Relaxed structures from a DFT study of Mg on Ga's site next to N on O's site in Ga2O3 (C2/m)

They can include metastable forms and reference structures, such as a clean host or a free molecule. Learned potentials proposed many of the starting structures, and made any amorphous part.

A periodic cell (Ga67MgNO101, charge +3, net moment 1 μB), relaxed in HSE06:
170
Lattice="-3.3664 -4.563 -11.2802 -1.3865 -12.168 5.6401 -10.8923 6.084 -5.6401" pbc="T T T"
Ga -13.555 -1.521 -15.252
Ga -13.58 1.508 -15.261
O -13.094 -4.562 -13.486
O -13.093 -1.527 -13.486
O -13.097 1.509 -13.501
Ga -10.186 -3.039 -12.917
Ga -10.174 0.008 -12.938
O -9.215 -4.579 -12.595
O -9.2 -1.517 -12.619
Ga -13.467 -6.066 -12.32
Ga -13.411 -3.052 -12.33
Ga -13.4 0.001 -12.34
O -5.406 -4.54 -11.72
O -11.521 -0.005 -11.652
O -11.562 -6.07 -11.632
O -11.537 -3.051 -11.627
O -7.421 -6.131 -10.987
O -13.64 -7.608 -10.921
O -13.619 -4.564 -10.926
O -7.463 -3.074 -10.909
O -13.605 -1.524 -10.937
Ga -5.516 -5.962 -10.435
Ga -11.728 -10.638 -10.23
Ga -11.803 -7.603 -10.231
Ga -11.747 -4.56 -10.226
Ga -5.59 -3.03 -10.23
Ga -11.7 -1.537 -10.24
Ga -11.709 1.515 -10.245
Ga -8.831 -9.053 -9.956
O -9.882 -7.597 -10.008
Ga -8.889 -6.085 -9.898
O -3.713 -6.111 -9.873
O -9.792 -1.557 -9.869
O -9.795 1.5 -9.912
O -9.738 -10.579 -9.792
O -9.795 -4.561 -9.82
Ga -8.77 -3.048 -9.566
Ga -8.854 -0.026 -9.549
O -12.015 -12.144 -9.067
O -12.082 -9.136 -9.088
O -12.078 -6.074 -9.084
O -5.947 -4.614 -9.129
O -12.059 -3.049 -9.07
O -12.032 -0.015 -9.095
O -12.017 3.042 -9.079
O -5.927 -1.555 -9.035
O -6.238 -7.824 -8.811
N -7.555 -7.895 -8.642
O -8.043 -6.727 -8.225
O -8.356 -12.155 -7.779
O -8.341 -3.05 -7.778
O -8.341 0.022 -7.804
Ga -5.478 -13.683 -7.3
Ga -5.485 -10.654 -7.346
Ga -11.604 -9.119 -7.32
Ga -11.595 -6.109 -7.32
Ga -5.487 -4.579 -7.347
Ga -11.579 -3.063 -7.305
Ga -5.449 -1.542 -7.263
Ga -11.551 -0.025 -7.336
Ga -11.559 3.037 -7.309
O -10.588 -7.621 -7.131
O -4.453 -6.081 -7.052
O -4.492 -12.158 -7.034
O -10.549 -10.619 -7.033
O -4.443 -9.161 -7.035
Ga -5.36 -7.623 -6.989
O -10.548 -4.597 -7.045
O -4.48 -3.081 -7.023
O -10.583 -1.544 -6.999
O -10.605 1.51 -6.98
O -10.61 4.569 -6.99
Ga -8.685 -13.739 -6.68
Ga -2.551 -3.056 -6.706
Ga -8.678 -1.468 -6.65
Ga -8.681 1.546 -6.648
Ga -8.764 -10.833 -6.425
Mg -8.818 -7.55 -6.371
Ga -8.76 -4.367 -6.432
O -6.857 -10.578 -6.077
O -6.843 -4.606 -6.058
O -6.812 -13.688 -5.983
O -12.926 -9.138 -6.011
O -12.928 -6.088 -6.027
O -6.797 -1.518 -5.971
O -6.788 1.541 -5.982
O -6.822 -7.615 -5.919
O -8.876 -9.225 -5.276
O -2.694 -4.574 -5.306
O -2.698 -1.533 -5.307
O -8.849 3.055 -5.256
O -8.855 -12.245 -5.173
O -8.875 -5.941 -5.25
O -8.862 -2.948 -5.18
O -8.853 0.033 -5.248
Ga -6.966 -9.13 -4.564
Ga -13.082 -7.616 -4.629
Ga -6.959 -6.071 -4.567
Ga -6.949 0.037 -4.57
Ga -6.934 3.063 -4.575
Ga -6.95 -12.215 -4.519
Ga -6.927 -2.983 -4.548
O -5.075 -15.234 -4.279
O -5.058 -12.177 -4.291
O -5.048 -9.123 -4.301
O -11.141 -7.599 -4.324
O -5.04 -6.1 -4.297
O -11.198 -4.524 -4.285
O -5.03 -3.034 -4.288
O -11.224 -1.485 -4.257
O -5.035 0.016 -4.261
O -11.232 1.541 -4.224
Ga -4.089 -13.709 -3.983
Ga -4.072 -10.653 -3.991
Ga -4.037 -7.619 -3.984
Ga -4.053 -4.57 -4.042
Ga -4.039 -1.506 -4.027
Ga -10.205 0.016 -3.968
Ga -10.217 -9.143 -3.949
Ga -10.234 -6.044 -3.95
Ga -10.254 -2.997 -3.917
O -7.27 -4.533 -3.454
O -7.28 -10.661 -3.437
O -7.343 -7.594 -3.417
O -7.284 -1.484 -3.417
O -7.266 1.547 -3.411
O -3.563 -4.577 -2.275
O -3.564 -1.523 -2.251
O -3.609 -13.708 -2.221
O -3.616 -10.657 -2.221
O -9.749 -9.115 -2.185
O -3.597 -7.632 -2.219
O -9.757 -6.07 -2.193
O -9.734 -3.026 -2.176
O -3.595 1.523 -2.228
Ga -6.866 -4.556 -1.676
Ga -6.864 -1.519 -1.652
Ga -6.836 -10.655 -1.647
Ga -6.847 -7.602 -1.647
O -5.855 -12.182 -1.371
O -5.859 -9.124 -1.383
O -5.86 -6.068 -1.352
O -11.997 -4.545 -1.384
O -5.847 -3.043 -1.373
Ga -3.909 -3.055 -1.171
Ga -3.932 -12.181 -1.071
Ga -3.948 -9.149 -1.055
Ga -3.931 -6.113 -1.131
Ga -3.935 0.006 -1.125
Ga -10.073 -7.591 -1.028
Ga -10.094 -4.557 -1.034
O -2.039 -9.14 -0.376
O -2.029 -6.12 -0.424
O -8.193 -4.578 -0.363
O -8.177 -7.578 -0.338
O -2.013 -3.045 -0.304
O -4.035 -4.57 0.22
O -4.098 -10.65 0.342
O -4.101 -7.597 0.351
O -10.262 -6.093 0.367
Ga -2.152 -4.696 0.888
Ga -2.219 -10.649 1.022
Ga -2.233 -7.644 1.031
O -6.404 -9.079 1.386
Ga -5.441 -10.62 1.63
Ga -5.394 -7.576 1.705
O -2.519 -12.179 2.165
O -2.578 -9.135 2.204
O -2.615 -6.075 2.159
Ga -2.05 -12.155 3.923

A periodic cell (Ga67MgNO101, charge +3, net moment 1 μB), relaxed in DD-r2SCAN (26.5% exact exchange):
170
Lattice="-3.3153 -4.5262 -11.2031 -1.3831 -12.0698 5.6015 -10.7797 6.0349 -5.6015" pbc="T T T"
Ga -13.419 1.495 -15.157
O -12.935 -4.527 -13.396
O -12.937 -1.514 -13.394
O -12.939 1.498 -13.41
Ga -10.063 0.006 -12.853
Ga -10.072 -3.017 -12.831
O -9.104 -4.545 -12.514
O -9.09 -1.506 -12.538
Ga -13.248 0.003 -12.255
Ga -13.314 -6.019 -12.237
Ga -13.258 -3.029 -12.247
O -5.333 -4.506 -11.631
O -11.389 -0.005 -11.568
O -11.429 -6.022 -11.55
O -11.405 -3.027 -11.546
O -13.495 -7.547 -10.853
O -7.337 -6.084 -10.91
O -13.473 -4.527 -10.857
O -13.46 -1.511 -10.868
O -7.377 -3.051 -10.84
Ga -5.452 -5.922 -10.351
Ga -11.602 -10.556 -10.163
Ga -11.678 -7.541 -10.162
Ga -11.621 -4.521 -10.158
Ga -5.519 -3.009 -10.162
Ga -11.575 -1.523 -10.171
Ga -11.582 1.504 -10.175
Ga -8.741 -8.985 -9.895
O -9.776 -7.534 -9.931
O -3.661 -6.063 -9.801
Ga -8.791 -6.03 -9.827
O -9.693 -4.518 -9.756
O -9.686 -1.542 -9.802
O -9.686 1.49 -9.844
O -9.638 -10.501 -9.728
Ga -8.667 -3.02 -9.504
Ga -8.748 -0.025 -9.487
O -5.882 -4.577 -9.063
O -11.898 -12.05 -9.007
O -11.962 -9.065 -9.029
O -11.959 -6.024 -9.024
O -11.941 -3.022 -9.01
O -5.862 -1.544 -8.977
O -11.912 -0.013 -9.032
O -11.896 3.018 -9.017
O -6.145 -7.735 -8.765
N -7.46 -7.815 -8.584
O -7.947 -6.651 -8.167
O -8.241 0.02 -7.754
O -8.258 -12.057 -7.73
O -8.241 -3.027 -7.73
Ga -5.418 -13.575 -7.252
Ga -5.42 -10.571 -7.295
Ga -11.49 -9.049 -7.273
Ga -11.479 -6.06 -7.273
Ga -5.422 -4.538 -7.296
Ga -11.464 -3.039 -7.258
Ga -11.435 -0.026 -7.285
Ga -11.444 3.011 -7.258
Ga -5.388 -1.527 -7.217
O -10.477 -7.562 -7.09
O -4.432 -12.063 -6.99
O -10.438 -10.536 -6.991
O -4.382 -9.09 -6.991
Ga -5.288 -7.56 -6.951
O -4.392 -6.026 -7.004
O -10.436 -4.56 -7.004
O -4.42 -3.052 -6.977
O -10.469 -1.533 -6.955
O -10.49 1.497 -6.937
O -10.495 4.531 -6.947
Ga -2.512 -3.03 -6.659
Ga -8.59 -13.628 -6.636
Ga -8.583 -1.457 -6.606
Ga -8.586 1.533 -6.606
Ga -8.67 -10.745 -6.39
Ga -8.663 -4.336 -6.399
Mg -8.719 -7.49 -6.339
O -6.778 -10.497 -6.034
O -12.791 -9.064 -5.967
O -12.793 -6.038 -5.982
O -6.763 -4.566 -6.014
O -6.734 -13.579 -5.941
O -6.741 -7.555 -5.889
O -6.72 -1.506 -5.93
O -6.71 1.527 -5.941
O -2.661 -4.536 -5.271
O -2.665 -1.52 -5.274
O -8.784 -9.152 -5.249
O -8.782 -5.894 -5.222
O -8.771 -2.926 -5.154
O -8.762 0.032 -5.219
O -8.758 3.03 -5.227
O -8.765 -12.148 -5.146
Ga -12.952 -7.553 -4.597
Ga -6.879 -12.117 -4.494
Ga -6.893 -9.057 -4.539
Ga -6.886 -6.024 -4.542
Ga -6.856 -2.962 -4.523
Ga -6.877 0.034 -4.542
Ga -6.863 3.035 -4.548
O -5.004 -12.079 -4.261
O -4.994 -9.05 -4.272
O -11.031 -7.536 -4.293
O -4.987 -6.053 -4.266
O -11.085 -4.487 -4.255
O -4.977 -3.012 -4.255
O -5.02 -15.112 -4.247
O -11.112 -1.471 -4.225
O -4.982 0.013 -4.231
O -11.117 1.529 -4.192
Ga -4.039 -13.598 -3.957
Ga -4.021 -10.567 -3.965
Ga -3.986 -7.558 -3.957
Ga -4.003 -4.535 -4.012
Ga -3.989 -1.496 -3.998
Ga -10.107 -9.067 -3.927
Ga -10.123 -5.995 -3.926
Ga -10.143 -2.972 -3.893
Ga -10.094 0.016 -3.942
Ga -10.077 3.017 -3.945
O -7.214 -10.575 -3.416
O -7.274 -7.533 -3.4
O -7.204 -4.498 -3.433
O -7.217 -1.475 -3.397
O -7.2 1.532 -3.39
O -3.519 -4.542 -2.257
O -3.561 -13.596 -2.208
O -3.568 -10.57 -2.208
O -9.644 -9.043 -2.174
O -3.551 -7.57 -2.204
O -9.65 -6.022 -2.182
O -9.627 -3.004 -2.164
O -3.519 -1.512 -2.234
O -3.549 1.509 -2.214
Ga -6.806 -4.519 -1.67
Ga -6.774 -10.568 -1.641
Ga -6.784 -7.54 -1.641
Ga -6.801 -1.509 -1.644
O -5.794 -12.082 -1.367
O -5.798 -9.049 -1.38
O -11.878 -4.51 -1.38
O -5.788 -3.02 -1.364
O -5.801 -6.018 -1.347
Ga -3.868 -3.03 -1.159
Ga -3.891 -12.082 -1.064
Ga -3.89 -6.065 -1.12
Ga -3.892 0.005 -1.115
Ga -3.906 -9.075 -1.049
Ga -9.974 -7.531 -1.025
Ga -9.994 -4.522 -1.029
O -2.018 -9.065 -0.371
O -2.007 -6.07 -0.414
O -8.111 -4.542 -0.358
O -8.096 -7.518 -0.336
O -1.993 -3.022 -0.301
O -4.001 -4.531 0.225
O -4.062 -10.564 0.335
O -4.067 -7.534 0.344
O -10.167 -6.045 0.358
Ga -2.135 -4.652 0.888
Ga -2.2 -10.563 1.014
Ga -2.215 -7.579 1.022
O -6.349 -9.01 1.376
Ga -5.388 -10.538 1.619
Ga -5.342 -7.52 1.691
O -2.604 -6.02 2.148
O -2.507 -12.08 2.152
O -2.565 -9.058 2.187
Ga -2.045 -12.059 3.898

A periodic cell (Ga67MgNO101, charge +3, net moment 1 μB), relaxed in r2SCAN:
170
Lattice="-3.3555 -4.5596 -11.2827 -1.3864 -12.1589 5.6413 -10.8701 6.0794 -5.6413" pbc="T T T"
Ga -13.542 1.506 -15.263
O -13.043 -4.561 -13.492
O -13.044 -1.526 -13.491
O -13.047 1.509 -13.505
Ga -10.165 -3.039 -12.925
Ga -10.156 0.006 -12.947
O -9.191 -4.578 -12.602
O -9.176 -1.517 -12.629
Ga -13.434 -6.064 -12.326
Ga -13.375 -3.051 -12.337
Ga -13.365 0.003 -12.344
O -5.388 -4.539 -11.711
O -11.532 -6.067 -11.629
O -11.507 -3.049 -11.626
O -11.491 -0.005 -11.648
O -7.408 -6.128 -10.992
O -13.615 -7.602 -10.933
O -13.592 -4.56 -10.937
O -7.449 -3.073 -10.92
O -13.578 -1.522 -10.948
Ga -5.507 -5.968 -10.421
Ga -11.705 -10.632 -10.234
Ga -11.782 -7.598 -10.234
Ga -11.725 -4.556 -10.229
Ga -5.575 -3.031 -10.234
Ga -11.676 -1.535 -10.243
Ga -11.684 1.515 -10.246
Ga -8.815 -9.049 -9.955
O -9.865 -7.591 -9.996
Ga -8.873 -6.074 -9.9
O -3.701 -6.107 -9.869
O -9.772 -1.554 -9.869
O -9.774 1.5 -9.911
O -9.725 -10.575 -9.791
O -9.782 -4.551 -9.819
Ga -8.744 -3.043 -9.569
Ga -8.827 -0.025 -9.552
O -12.009 -12.138 -9.071
O -12.076 -9.131 -9.092
O -12.073 -6.069 -9.088
O -5.95 -4.61 -9.127
O -12.053 -3.045 -9.074
O -12.025 -0.014 -9.097
O -12.01 3.04 -9.081
O -5.929 -1.555 -9.042
O -6.197 -7.793 -8.833
N -7.531 -7.88 -8.635
O -8.019 -6.693 -8.222
O -8.321 -12.144 -7.785
O -8.305 -3.051 -7.784
O -8.303 0.02 -7.809
Ga -5.474 -10.649 -7.35
Ga -5.47 -13.674 -7.307
Ga -11.589 -9.113 -7.326
Ga -11.577 -6.107 -7.326
Ga -5.476 -4.571 -7.349
Ga -11.561 -3.061 -7.312
Ga -5.44 -1.539 -7.271
Ga -11.532 -0.026 -7.34
Ga -11.54 3.034 -7.313
O -10.565 -7.618 -7.142
O -4.433 -6.07 -7.058
O -10.528 -4.594 -7.055
O -4.476 -12.151 -7.043
O -10.53 -10.612 -7.042
O -4.425 -9.158 -7.047
Ga -5.335 -7.615 -6.993
O -4.464 -3.075 -7.029
O -10.558 -1.544 -7.007
O -10.579 1.508 -6.988
O -10.584 4.564 -6.999
Ga -8.665 -13.727 -6.683
Ga -2.541 -3.053 -6.708
Ga -8.658 -1.469 -6.654
Ga -8.66 1.544 -6.654
Ga -8.746 -10.82 -6.438
Mg -8.793 -7.547 -6.393
Ga -8.741 -4.371 -6.445
O -6.836 -10.575 -6.071
O -6.822 -4.6 -6.051
O -6.793 -13.679 -5.982
O -12.898 -9.131 -6.007
O -12.899 -6.084 -6.022
O -6.778 -1.516 -5.97
O -6.769 1.539 -5.981
O -6.802 -7.61 -5.929
O -8.858 -9.215 -5.289
O -8.858 -5.942 -5.262
O -2.689 -4.57 -5.312
O -2.694 -1.532 -5.314
O -8.837 0.032 -5.258
O -8.832 3.052 -5.267
O -8.84 -12.237 -5.186
O -8.847 -2.947 -5.192
Ga -6.952 -9.124 -4.569
Ga -13.058 -7.609 -4.628
Ga -6.946 -6.068 -4.571
Ga -6.915 -2.985 -4.553
Ga -6.935 0.034 -4.573
Ga -6.921 3.059 -4.579
Ga -6.938 -12.205 -4.527
O -5.064 -15.223 -4.275
O -5.048 -12.168 -4.291
O -5.038 -9.116 -4.302
O -11.122 -7.593 -4.322
O -5.031 -6.097 -4.295
O -11.177 -4.521 -4.284
O -5.021 -3.034 -4.283
O -11.203 -1.483 -4.255
O -5.026 0.014 -4.257
O -11.207 1.539 -4.221
Ga -4.076 -13.699 -3.982
Ga -4.057 -10.645 -3.991
Ga -10.19 -9.135 -3.952
Ga -4.022 -7.614 -3.984
Ga -10.207 -6.04 -3.952
Ga -4.039 -4.568 -4.039
Ga -4.026 -1.506 -4.025
Ga -10.177 0.015 -3.968
Ga -10.16 3.039 -3.972
Ga -10.228 -2.996 -3.919
O -7.272 -4.532 -3.455
O -7.282 -10.653 -3.44
O -7.344 -7.589 -3.424
O -7.286 -1.486 -3.421
O -7.268 1.544 -3.414
O -3.539 -4.576 -2.273
O -3.54 -1.522 -2.251
O -3.583 -13.696 -2.223
O -3.59 -10.649 -2.223
O -9.71 -9.11 -2.19
O -3.571 -7.626 -2.221
O -9.717 -6.067 -2.198
O -9.696 -3.026 -2.18
O -3.569 1.521 -2.229
Ga -6.828 -10.646 -1.654
Ga -6.838 -7.596 -1.655
Ga -6.858 -4.553 -1.68
Ga -6.855 -1.52 -1.657
O -5.841 -12.172 -1.378
O -5.845 -9.117 -1.392
O -5.847 -6.064 -1.358
O -11.972 -4.543 -1.392
O -5.833 -3.042 -1.375
Ga -3.899 -3.052 -1.17
Ga -3.923 -12.171 -1.072
Ga -3.938 -9.142 -1.058
Ga -3.922 -6.11 -1.13
Ga -3.923 0.005 -1.124
Ga -10.052 -7.587 -1.033
Ga -10.073 -4.555 -1.038
O -2.033 -9.132 -0.372
O -2.023 -6.116 -0.416
O -8.175 -4.574 -0.358
O -8.158 -7.574 -0.336
O -2.008 -3.045 -0.302
O -4.032 -4.565 0.223
O -4.093 -10.643 0.335
O -4.098 -7.591 0.342
O -10.246 -6.09 0.358
Ga -2.149 -4.685 0.896
Ga -2.216 -10.641 1.023
Ga -2.23 -7.634 1.029
O -6.395 -9.074 1.388
Ga -5.427 -10.614 1.633
Ga -5.38 -7.572 1.704
O -2.535 -12.169 2.167
O -2.592 -9.125 2.201
O -2.631 -6.065 2.161
Ga -2.056 -12.148 3.924
